Relaxed point defects in NiWP2 (P63/mmc)

Each is one defect in a periodic cell, named by the atoms that it adds and removes. Nearby atoms may have rearranged, and its site needn't be the most stable one. Unless it was free, the lattice is the bulk crystal's, which may come from another functional.

One interstitial H atom (HNi6P12W6), relaxed in r2SCAN with the lattice free:
25
Lattice="-5.0143 -2.895 0 5.0143 -2.895 0 0 0 11.1855" pbc="T T T"
P -0.026 -3.885 1.228
P -1.645 -0.99 1.228
P 1.671 -1.035 1.228
W -1.673 -2.934 2.792
W 1.671 -2.937 2.792
H -3.343 -1.97 2.792
W 0.002 -0.039 2.792
P -0.026 -3.885 4.355
P -1.645 -0.99 4.355
P 1.671 -1.035 4.355
Ni 1.671 -2.955 5.588
Ni -1.689 -2.925 5.588
Ni 0.017 -0.03 5.588
P -3.343 -1.97 6.871
P 0 -1.97 6.856
P 3.343 -1.97 6.856
W -1.668 -2.937 8.384
W 1.671 -2.93 8.384
W -0.004 -0.042 8.384
P -3.343 -1.97 9.898
P 0 -1.97 9.913
P 3.343 -1.97 9.913
Ni 1.671 -2.955 11.181
Ni -1.689 -2.925 11.181
Ni 0.017 -0.03 11.181
